Relaxed point defects in ZnGaNi (Pnma)

Each is one defect in a periodic cell, named by the atoms that it adds and removes. Nearby atoms may have rearranged, and its site needn't be the most stable one. Unless it was free, the lattice is the bulk crystal's, which may come from another functional.

One interstitial H atom (Ga16HNi16Zn16), relaxed in r2SCAN with the lattice free:
49
Lattice="5.0374 0 7.8502 5.0016 0 -7.8284 -5.0195 7.9393 -0.0109" pbc="T T T"
Ni 3.862 2.996 -6.632
Zn 2.846 1.057 -5.394
Zn 2.836 4.956 -5.281
Ni 1.265 6.937 -5.11
Ga 4.163 2.997 -4.203
Ga -1.043 7.003 -4.234
Ga 0.619 4.956 -3.758
Ga 5.891 0.988 -3.622
Ni 3.628 1 -2.717
Ni 3.83 4.956 -2.669
Zn 2.11 2.967 -2.58
Zn 2.11 6.945 -2.58
H 2.257 4.956 -2.397
Zn -0.388 2.993 -1.492
Zn -0.388 6.92 -1.492
Zn 4.625 2.939 -1.425
Zn 4.625 6.974 -1.425
Ni 1.131 4.956 -1.255
Ni 1.12 1.023 -1.191
Ni 6.14 0.95 -1.18
Ni 6.12 4.956 -1.158
Ga 3.408 0.964 -0.29
Ga 8.428 1.009 -0.28
Ga -1.639 4.956 -0.274
Ga 3.452 4.956 -0.252
Ga 6.607 2.946 0.327
Ga 1.6 2.992 0.269
Ga 1.6 6.92 0.269
Ga -3.432 6.966 0.305
Ni 3.881 2.946 1.186
Ni -1.14 6.916 1.197
Ni 3.881 6.966 1.186
Zn 5.423 4.956 1.415
Zn 0.365 1.016 1.458
Zn 5.384 0.957 1.469
Zn 0.364 4.956 1.494
Zn 2.863 0.916 2.446
Zn 2.921 4.956 2.407
Ni 1.427 2.966 2.715
Ni 6.302 2.976 2.74
Ni 1.427 6.946 2.715
Ga 3.994 2.909 3.616
Ga -0.838 6.915 3.625
Ga 5.909 0.985 4.217
Ga 1.056 4.956 4.224
Ni 3.646 0.973 5.123
Ni 3.524 4.956 5.13
Zn 2.118 2.929 5.456
Zn 2.118 6.984 5.456
